Relaxed surfaces of LaCu4Al2 (Pnma)

Miller indices refer to the conventional cell with roughly a = 8.4 Å, b = 5.3 Å, c = 10.5 Å. A slab's termination, or an adsorbate's site, needn't be the most stable one. Unless it was free, the lattice is the bulk crystal's, which may come from another functional.

A (011) slab (16 Al, 32 Cu and 8 La atoms), relaxed in RPBE:
56
Lattice="8.2933 0 0 0 11.9488 0 0 0 24.028" pbc="T T F"
Al 1.113 0.296 8.128
La 6.188 1.229 8.121
Al 3.034 6.27 8.128
La 6.252 7.203 8.121
Cu 4.616 4.238 8.246
Cu 7.823 10.212 8.246
Cu 3.104 1.956 8.515
Cu 1.043 7.93 8.515
Cu 0.654 5.434 8.862
Cu 3.493 11.409 8.862
Cu 0.531 2.68 8.974
Cu 3.615 8.654 8.974
Al 6.815 4.182 9.509
Al 5.625 10.156 9.509
Al 2.614 4.108 9.731
Al 1.533 10.082 9.731
Cu 4.732 5.724 10.329
Cu 7.708 11.698 10.329
Cu 4.732 2.974 10.531
Cu 7.708 8.949 10.531
Cu 5.026 0.418 10.714
Cu 7.414 6.392 10.714
La 2.042 1.129 11.153
Cu 0.522 4.103 11.206
La 2.105 7.104 11.153
Cu 3.624 10.078 11.206
Al 7.075 1.994 11.406
Al 5.365 7.969 11.406
Al 2.928 3.98 12.622
Al 1.218 9.954 12.622
Cu 4.669 1.871 12.822
Cu 7.771 7.846 12.822
La 6.189 4.845 12.875
La 6.251 10.82 12.875
Cu 0.879 5.556 13.314
Cu 3.267 11.531 13.314
Cu 0.585 3 13.497
Cu 3.561 8.975 13.497
Cu 0.585 0.251 13.699
Cu 3.561 6.225 13.699
Al 6.761 1.867 14.298
Al 5.679 7.841 14.298
Al 2.668 1.793 14.519
Al 1.478 7.767 14.519
Cu 4.678 3.294 15.054
Cu 7.762 9.269 15.054
Cu 4.8 0.54 15.166
Cu 7.64 6.515 15.166
Cu 7.251 4.018 15.513
Cu 5.189 9.993 15.513
Cu 0.47 1.737 15.782
Cu 3.677 7.711 15.782
La 2.041 4.746 15.907
Al 5.259 5.679 15.901
La 2.105 10.72 15.907
Al 7.18 11.653 15.901

A (011) slab with Cl added as an adsorbate (16 Al, 1 Cl, 32 Cu and 8 La atoms), relaxed in RPBE with the first 28 atoms held:
57
Lattice="8.2933 0 0 0 11.9488 0 0 0 24.028" pbc="T T F"
Al 1.113 0.296 6.878
La 6.188 1.229 6.871
Al 3.034 6.27 6.878
La 6.252 7.203 6.871
Cu 4.616 4.238 6.996
Cu 7.823 10.212 6.996
Cu 3.104 1.956 7.265
Cu 1.043 7.93 7.265
Cu 0.654 5.434 7.612
Cu 3.493 11.409 7.612
Cu 0.531 2.68 7.724
Cu 3.615 8.654 7.724
Al 6.815 4.182 8.259
Al 5.625 10.156 8.259
Al 2.614 4.108 8.481
Al 1.533 10.082 8.481
Cu 4.732 5.724 9.079
Cu 7.708 11.698 9.079
Cu 4.732 2.974 9.281
Cu 7.708 8.949 9.281
Cu 5.026 0.418 9.464
Cu 7.414 6.392 9.464
La 2.042 1.129 9.903
La 2.105 7.104 9.903
Cu 0.522 4.103 9.956
Cu 3.624 10.078 9.956
Al 7.075 1.994 10.156
Al 5.365 7.969 10.156
Al 2.954 3.972 11.38
Al 1.24 9.969 11.422
Cu 4.699 1.866 11.569
La 6.221 4.836 11.635
Cu 7.802 7.843 11.559
La 6.263 10.824 11.593
Cu 0.932 5.538 12.105
Cu 3.289 11.531 12.068
Cu 3.595 8.974 12.237
Cu 0.631 3.01 12.291
Cu 3.597 6.231 12.431
Cu 0.651 0.269 12.586
Al 6.815 1.866 13.037
Al 5.717 7.849 13.028
Al 2.716 1.793 13.263
Al 1.526 7.758 13.264
Cu 4.723 3.285 13.817
Cu 7.826 9.276 13.753
Cu 4.852 0.538 13.902
Cu 7.672 6.542 13.89
Cu 7.283 4.052 14.226
Cu 5.242 9.988 14.248
Cu 3.729 7.724 14.522
Al 5.303 5.696 14.624
Al 7.229 11.616 14.599
Cu 0.507 1.733 14.657
La 2.195 10.672 14.695
La 2.093 4.743 14.787
Cl 0.631 3.186 16.592

A (011) slab with Cl added as an adsorbate (16 Al, 1 Cl, 32 Cu and 8 La atoms), relaxed in RPBE with the first 28 atoms held:
57
Lattice="8.2933 0 0 0 11.9488 0 0 0 24.028" pbc="T T F"
Al 1.113 0.296 6.878
La 6.188 1.229 6.871
Al 3.034 6.27 6.878
La 6.252 7.203 6.871
Cu 4.616 4.238 6.996
Cu 7.823 10.212 6.996
Cu 3.104 1.956 7.265
Cu 1.043 7.93 7.265
Cu 0.654 5.434 7.612
Cu 3.493 11.409 7.612
Cu 0.531 2.68 7.724
Cu 3.615 8.654 7.724
Al 6.815 4.182 8.259
Al 5.625 10.156 8.259
Al 2.614 4.108 8.481
Al 1.533 10.082 8.481
Cu 4.732 5.724 9.079
Cu 7.708 11.698 9.079
Cu 4.732 2.974 9.281
Cu 7.708 8.949 9.281
Cu 5.026 0.418 9.464
Cu 7.414 6.392 9.464
La 2.042 1.129 9.903
La 2.105 7.104 9.903
Cu 0.522 4.103 9.956
Cu 3.624 10.078 9.956
Al 7.075 1.994 10.156
Al 5.365 7.969 10.156
Al 2.922 3.973 11.393
Al 1.205 9.944 11.377
Cu 4.651 1.869 11.568
La 6.195 4.851 11.612
Cu 7.778 7.842 11.566
La 6.232 10.822 11.611
Cu 0.922 5.527 12.134
Cu 3.243 11.523 12.073
Cu 0.567 2.981 12.239
Cu 3.549 8.971 12.234
Cu 0.577 0.234 12.442
Cu 3.528 6.19 12.511
Al 6.73 1.866 13.043
Al 5.677 7.851 13.018
Al 2.651 1.799 13.273
Al 1.478 7.76 13.278
Cu 4.644 3.326 13.761
Cu 7.768 9.28 13.778
Cu 4.779 0.539 13.904
Cu 7.624 6.531 13.891
Cu 7.239 4.029 14.216
Cu 5.181 9.993 14.25
Cu 0.443 1.711 14.506
Cu 3.691 7.749 14.512
Al 5.256 5.694 14.591
Al 7.16 11.647 14.627
La 2.098 10.724 14.692
La 1.99 4.743 15.021
Cl 1.569 4.512 17.584

A (110) slab (16 Al, 32 Cu and 8 La atoms), relaxed in RPBE:
56
Lattice="9.8084 0 0 0 10.7399 0 0 0 23.8936" pbc="T T F"
Cu 8.584 4.44 8.12
Cu 4.262 5.517 8.066
Al 4.826 7.986 8.213
Al 9.272 6.905 8.311
Cu 7.271 8.698 8.33
La 5.186 0.587 8.55
Cu 2.413 7.447 8.47
La 0.378 10.089 8.591
Al 0.808 2.716 8.84
Cu 1.38 5.185 8.933
Cu 8.135 2.114 9.006
Cu 3.306 3.359 8.981
Cu 6.707 6.298 8.985
Al 6.023 3.82 9.169
Cu 2.513 1.059 9.974
Cu 7.682 10.575 10.067
Al 3.109 9.257 10.378
Cu 0.921 7.405 10.477
Cu 5.78 8.7 10.516
Al 8.22 8.068 10.573
La 3.915 5.979 10.82
La 8.759 4.794 10.888
Cu 6.782 2.016 11.108
Al 9.506 1.496 11.219
Al 4.33 2.654 11.179
Cu 1.82 3.317 11.188
Cu 4.884 0.195 11.434
Cu 0.239 9.693 11.634
Cu 6.064 4.323 12.26
Cu 1.418 5.565 12.459
Al 6.605 6.866 12.674
Al 1.973 8.024 12.715
Cu 4.483 8.687 12.705
Cu 9.329 7.386 12.785
La 7.352 10.164 13.006
La 2.388 0.609 13.074
Al 7.891 2.699 13.32
Cu 5.382 2.035 13.416
Cu 0.523 3.33 13.378
Al 3.193 3.887 13.515
Cu 8.428 5.205 13.827
Cu 3.79 6.429 13.92
Al 0.28 9.19 14.725
Cu 9.404 0.928 14.908
Cu 7.976 7.484 14.888
Cu 2.996 8.729 14.913
Cu 4.923 10.555 14.96
Al 5.494 8.086 15.054
La 5.924 4.719 15.303
La 1.117 5.957 15.344
Cu 3.889 2.077 15.423
Al 6.839 1.535 15.582
Cu 8.84 3.328 15.564
Al 1.477 2.616 15.68
Cu 2.041 0.147 15.828
Cu 7.526 9.81 15.774

A (110) slab with Cl added as an adsorbate (16 Al, 1 Cl, 32 Cu and 8 La atoms), relaxed in RPBE with the first 28 atoms held:
57
Lattice="9.8084 0 0 0 10.7399 0 0 0 23.8936" pbc="T T F"
Cu 4.262 5.517 6.816
Cu 8.584 4.44 6.87
Al 4.826 7.986 6.963
Al 9.272 6.905 7.061
Cu 7.271 8.698 7.08
Cu 2.413 7.447 7.22
La 5.186 0.587 7.3
La 0.378 10.089 7.341
Al 0.808 2.716 7.59
Cu 3.306 3.359 7.731
Cu 1.38 5.185 7.683
Cu 6.707 6.298 7.735
Cu 8.135 2.114 7.756
Al 6.023 3.82 7.919
Cu 2.513 1.059 8.724
Cu 7.682 10.575 8.817
Al 3.109 9.257 9.128
Cu 0.921 7.405 9.227
Al 8.22 8.068 9.323
Cu 5.78 8.7 9.266
La 8.759 4.794 9.638
La 3.915 5.979 9.57
Cu 6.782 2.016 9.858
Al 4.33 2.654 9.929
Cu 1.82 3.317 9.938
Al 9.506 1.496 9.969
Cu 4.884 0.195 10.184
Cu 0.239 9.693 10.384
Cu 6.061 4.33 10.998
Cu 1.415 5.576 11.211
Al 6.614 6.863 11.418
Cu 9.327 7.39 11.534
Al 1.977 8.024 11.455
Cu 4.483 8.692 11.456
La 7.363 10.167 11.757
La 2.374 0.624 11.863
Al 7.89 2.691 12.024
Cu 5.403 2.022 12.139
Cu 0.542 3.39 12.223
Al 3.203 3.897 12.248
Cu 8.447 5.206 12.593
Cu 3.796 6.421 12.666
Al 0.277 9.178 13.465
Cu 7.987 7.469 13.642
Cu 2.998 8.702 13.66
Cu 4.934 10.503 13.7
Cu 9.394 0.883 13.788
Al 5.501 8.055 13.792
La 5.93 4.718 14.049
Cu 3.93 2.001 14.117
La 1.156 5.978 14.147
Al 6.819 1.512 14.317
Cu 8.746 3.258 14.258
Al 1.496 2.557 14.459
Cu 7.505 9.783 14.531
Cu 2.06 0.102 14.599
Cl 1.816 4.08 16.265

A (110) slab with Cl added as an adsorbate (16 Al, 1 Cl, 32 Cu and 8 La atoms), relaxed in RPBE with the first 28 atoms held:
57
Lattice="9.8084 0 0 0 10.7399 0 0 0 23.8936" pbc="T T F"
Cu 4.262 5.517 6.816
Cu 8.584 4.44 6.87
Al 4.826 7.986 6.963
Al 9.272 6.905 7.061
Cu 7.271 8.698 7.08
Cu 2.413 7.447 7.22
La 5.186 0.587 7.3
La 0.378 10.089 7.341
Al 0.808 2.716 7.59
Cu 3.306 3.359 7.731
Cu 1.38 5.185 7.683
Cu 6.707 6.298 7.735
Cu 8.135 2.114 7.756
Al 6.023 3.82 7.919
Cu 2.513 1.059 8.724
Cu 7.682 10.575 8.817
Al 3.109 9.257 9.128
Cu 0.921 7.405 9.227
Al 8.22 8.068 9.323
Cu 5.78 8.7 9.266
La 8.759 4.794 9.638
La 3.915 5.979 9.57
Cu 6.782 2.016 9.858
Al 4.33 2.654 9.929
Cu 1.82 3.317 9.938
Al 9.506 1.496 9.969
Cu 4.884 0.195 10.184
Cu 0.239 9.693 10.384
Cu 6.054 4.333 11.035
Cu 1.43 5.564 11.237
Al 6.576 6.869 11.418
Cu 4.471 8.689 11.444
Cu 9.342 7.392 11.535
Al 1.979 8.012 11.461
La 2.41 0.603 11.809
La 7.344 10.168 11.752
Cu 5.387 2.043 12.149
Al 7.883 2.7 12.102
Cu 0.521 3.347 12.163
Al 3.207 3.885 12.299
Cu 8.426 5.209 12.45
Cu 3.802 6.412 12.684
Al 0.294 9.227 13.442
Cu 7.956 7.579 13.575
Cu 9.404 0.94 13.685
Cu 2.974 8.707 13.665
Cu 4.88 10.547 13.694
Al 5.461 8.101 13.783
La 6.031 4.774 14.136
Cu 3.976 2.106 14.202
La 1.059 5.958 14.157
Al 6.771 1.548 14.321
Al 1.56 2.598 14.383
Cu 8.878 3.286 14.374
Cu 7.508 9.861 14.526
Cu 2.102 0.149 14.573
Cl 8.478 5.296 15.849

A (110) slab with Cl added as an adsorbate (16 Al, 1 Cl, 32 Cu and 8 La atoms), relaxed in RPBE with the first 28 atoms held:
57
Lattice="9.8084 0 0 0 10.7399 0 0 0 23.8936" pbc="T T F"
Cu 4.262 5.517 6.816
Cu 8.584 4.44 6.87
Al 4.826 7.986 6.963
Al 9.272 6.905 7.061
Cu 7.271 8.698 7.08
Cu 2.413 7.447 7.22
La 5.186 0.587 7.3
La 0.378 10.089 7.341
Al 0.808 2.716 7.59
Cu 3.306 3.359 7.731
Cu 1.38 5.185 7.683
Cu 6.707 6.298 7.735
Cu 8.135 2.114 7.756
Al 6.023 3.82 7.919
Cu 2.513 1.059 8.724
Cu 7.682 10.575 8.817
Al 3.109 9.257 9.128
Cu 0.921 7.405 9.227
Al 8.22 8.068 9.323
Cu 5.78 8.7 9.266
La 8.759 4.794 9.638
La 3.915 5.979 9.57
Cu 6.782 2.016 9.858
Al 4.33 2.654 9.929
Cu 1.82 3.317 9.938
Al 9.506 1.496 9.969
Cu 4.884 0.195 10.184
Cu 0.239 9.693 10.384
Cu 6.03 4.338 11.084
Cu 1.422 5.565 11.259
Cu 4.484 8.707 11.435
Al 6.618 6.851 11.453
Cu 9.331 7.375 11.549
Al 1.972 8.009 11.461
La 7.357 10.165 11.75
La 2.376 0.595 11.823
Al 7.863 2.724 12.081
Cu 0.502 3.345 12.131
Cu 5.37 2.042 12.183
Al 3.217 3.871 12.213
Cu 3.867 6.439 12.581
Cu 8.43 5.215 12.651
Al 0.288 9.141 13.478
Cu 3.018 8.716 13.639
Cu 9.342 0.867 13.722
Cu 7.998 7.485 13.664
Cu 4.917 10.557 13.693
Al 5.523 8.112 13.756
Cu 3.813 2.025 14.13
Al 6.829 1.55 14.319
Cu 8.801 3.32 14.329
La 5.739 4.764 14.276
La 1.4 5.887 14.271
Al 1.377 2.515 14.393
Cu 7.511 9.813 14.529
Cu 2.02 0.089 14.574
Cl 3.53 5.18 16.135
